Relaxed surfaces of MnNiF8 (Pmmn)

Miller indices refer to the conventional cell with roughly a = 6.2 Å, b = 6.3 Å, c = 5.5 Å. A slab's termination, or an adsorbate's site, needn't be the most stable one. Unless it was free, the lattice is the bulk crystal's, which may come from another functional.

A (001) slab (32 F, 4 Mn and 4 Ni atoms), relaxed in r2SCAN+rVV10:
40
Lattice="6.2457 0 0 0 6.2779 0 0 0 24.9572" pbc="T T F"
F 0 1.23 7.137
F 0 5.048 7.137
Mn 0 0 8.3
F 1.856 0 8.377
F 4.39 0 8.377
F 1.238 3.139 8.507
F 5.008 3.139 8.507
F 0 1.338 9.718
F 3.123 1.801 9.723
Ni 0 3.139 9.678
F 3.123 4.477 9.723
F 0 4.94 9.718
Ni 3.123 0 9.765
F 1.886 0 10.938
F 4.36 0 10.938
F 1.273 3.139 11.059
Mn 3.123 3.139 11.137
F 4.973 3.139 11.059
F 3.123 1.91 12.306
F 3.123 4.368 12.306
F 0 1.229 12.651
F 0 5.049 12.651
Mn 0 0 13.821
F 1.85 0 13.898
F 4.396 0 13.898
F 1.237 3.139 14.019
F 5.009 3.139 14.019
F 0 1.338 15.234
F 3.123 1.801 15.239
Ni 0 3.139 15.193
F 3.123 4.477 15.239
F 0 4.94 15.234
Ni 3.123 0 15.279
F 1.885 0 16.45
F 4.361 0 16.45
F 1.267 3.139 16.58
F 4.979 3.139 16.58
Mn 3.123 3.139 16.657
F 3.123 1.909 17.82
F 3.123 4.369 17.82

A (111) slab (64 F, 8 Mn and 8 Ni atoms), relaxed in r2SCAN+rVV10 with the first 30 atoms held:
80
Lattice="8.326 0 0 -3.6408 7.5146 0 0 0 28.1388" pbc="T T F"
Mn -1.661 6.227 11.457
F 1.047 0.411 11.607
F 3.384 4.172 11.611
F 3.509 6.627 12.067
F 1.116 2.93 12.159
F -0.326 6.932 12.53
F 5.608 3.235 12.621
F 3.384 1.936 13.082
F -2.594 5.691 13.077
Mn 2.451 3.636 13.231
F 1.677 5.145 13.29
F 7.439 1.525 13.499
F 5.224 0.342 13.936
F -0.862 4.134 13.989
Ni 5.76 4.169 14.041
Ni 3.357 0.449 14.098
F 1.652 0.483 14.15
F 3.892 4.275 14.203
F 1.677 3.092 14.64
F 3.799 6.988 14.849
Mn 6.665 0.982 14.908
F 5.732 2.681 15.057
F -0.256 6.442 15.062
F 3.509 1.383 15.517
F 5.802 5.2 15.609
F -0.326 1.687 15.98
F 1.967 5.505 16.072
F 5.732 0.446 16.528
F -0.256 4.206 16.532
Mn -1.19 5.906 16.681
F 3.271 0.025 6.602
F 4.588 2.932 6.711
F 5.502 3.911 7.109
F 1.849 3.366 7.417
F -1.782 6.008 7.938
F 0.927 5.637 8.03
Ni -0.464 7.048 8.225
F 6.732 1.741 8.324
F 4.447 0.824 8.648
Mn 1.639 4.204 8.888
F 3.362 4.849 8.955
F 0.79 0.932 9.154
F 0.092 3.448 9.338
F 3.118 7.206 9.554
Mn 5.866 1.362 9.758
F 2.351 2.741 9.826
F 5.172 2.903 9.911
F -0.708 6.91 10.082
F 1.485 5.259 10.431
F 5.336 5.667 10.423
Ni 0.783 1.95 10.543
Ni 3.365 5.728 10.616
F 7.226 1.807 10.885
F 5.052 0.659 11.106
F -0.88 4.726 11.373
F -1.971 7.406 16.768
F 4.067 3.971 17.037
F 1.897 2.813 17.259
Ni 2.11 6.405 17.521
Ni 0.013 2.67 17.596
F 0.139 6.465 17.716
F 3.991 6.881 17.713
F -2.139 5.22 18.059
F 3.961 1.727 18.221
F 6.764 1.887 18.306
Mn 3.257 3.264 18.385
F 2.361 4.93 18.59
F 0.692 1.175 18.813
F 0.011 3.688 18.984
F 2.104 7.29 19.176
Mn 7.466 0.425 19.251
F 4.674 3.799 19.504
F 2.394 2.869 19.818
Ni -2.395 5.111 19.919
F 4.527 6.507 20.116
F -1.096 6.173 20.194
F 7.227 1.263 20.719
F 4.031 0.891 20.857
F 5.839 4.641 21.548
F 3.232 1.024 21.992

A (011) slab (48 F, 6 Mn and 6 Ni atoms, net moment 1.5 μB), relaxed in r2SCAN+rVV10:
60
Lattice="6.2779 0 0 0 8.326 0 0 0 25.0498" pbc="T T F"
F 3.139 0.228 7.095
F 0 0.698 7.155
F 0 4.196 7.19
F 1.778 2.394 7.315
F 4.5 2.394 7.315
F 1.227 6.438 7.445
F 5.051 6.438 7.445
Ni 0 2.361 7.459
F 3.139 4.612 7.653
Mn 0 5.691 8.344
Mn 3.139 1.381 8.354
F 0 2.489 9.158
F 1.889 0.663 9.257
F 4.389 0.663 9.257
F 3.139 6.459 9.302
F 1.334 4.733 9.385
Ni 3.139 4.749 9.355
F 4.944 4.733 9.385
F 3.139 2.909 9.522
F 0 7.015 9.613
F 3.139 4.789 11.229
F 0 0.58 11.322
F 0 5.335 11.547
Ni 0 7.04 11.504
F 1.8 7.065 11.466
F 4.478 7.065 11.466
F 1.225 2.793 11.605
F 5.052 2.793 11.605
F 3.139 0.965 11.799
Mn 0 2.022 12.494
Mn 3.139 6.121 12.517
F 0 7.176 13.202
F 1.909 5.343 13.388
F 4.369 5.343 13.388
F 1.338 1.076 13.534
Ni 3.139 1.103 13.499
F 4.94 1.076 13.534
F 3.139 2.807 13.452
F 3.139 7.558 13.683
F 0 3.347 13.777
F 3.139 1.121 15.368
F 0 5.223 15.499
F 0 1.672 15.697
Ni 0 3.381 15.669
F 1.808 3.399 15.651
F 4.47 3.399 15.651
F 1.252 7.468 15.753
F 5.026 7.468 15.753
F 3.139 5.646 15.936
Mn 3.139 2.422 16.693
Mn 0 6.748 16.667
F 0 3.494 17.369
F 1.91 1.61 17.533
F 4.368 1.61 17.533
Ni 3.139 5.724 17.641
F 1.317 5.775 17.678
F 4.96 5.775 17.678
F 3.139 3.809 17.903
F 0 7.929 17.892
F 3.139 6.205 19.273

A (001) slab (48 F, 6 Mn and 6 Ni atoms), relaxed in r2SCAN+rVV10 with the first 24 atoms held:
60
Lattice="6.2457 0 0 0 6.2779 0 0 0 30.4629" pbc="T T F"
F 3.123 1.911 12.311
F 3.123 4.367 12.311
F 0 1.228 12.646
F 0 5.05 12.646
Mn 0 0 13.817
F 1.85 0 13.897
F 4.395 0 13.897
F 1.237 3.139 14.012
F 5.008 3.139 14.012
F 0 1.338 15.228
F 3.123 1.801 15.235
Ni 0 3.139 15.186
F 3.123 4.477 15.235
F 0 4.94 15.228
Ni 3.123 0 15.277
F 1.885 0 16.451
F 4.36 0 16.451
F 1.273 3.139 16.566
Mn 3.123 3.139 16.646
F 4.973 3.139 16.566
F 3.123 1.911 17.817
F 3.123 4.367 17.817
F 0 1.228 18.152
F 0 5.05 18.152
F 0 1.23 7.137
F 0 5.047 7.137
Mn 0 0 8.299
F 1.856 0 8.378
F 4.39 0 8.378
F 1.238 3.139 8.507
F 5.008 3.139 8.507
F 0 1.338 9.718
F 3.123 1.801 9.725
Ni 0 3.139 9.678
F 3.123 4.477 9.725
F 0 4.94 9.718
Ni 3.123 0 9.766
F 1.887 0 10.94
F 4.359 0 10.94
F 1.273 3.139 11.059
Mn 3.123 3.139 11.14
F 4.973 3.139 11.059
Mn 0 0 19.323
F 1.85 0 19.404
F 4.396 0 19.404
F 1.236 3.139 19.523
F 5.009 3.139 19.523
F 0 1.338 20.738
F 3.123 1.801 20.745
Ni 0 3.139 20.697
F 3.123 4.476 20.745
F 0 4.94 20.738
Ni 3.123 0 20.784
F 1.885 0 21.956
F 4.361 0 21.956
F 1.267 3.139 22.085
F 4.979 3.139 22.085
Mn 3.123 3.139 22.164
F 3.123 1.908 23.326
F 3.123 4.369 23.326
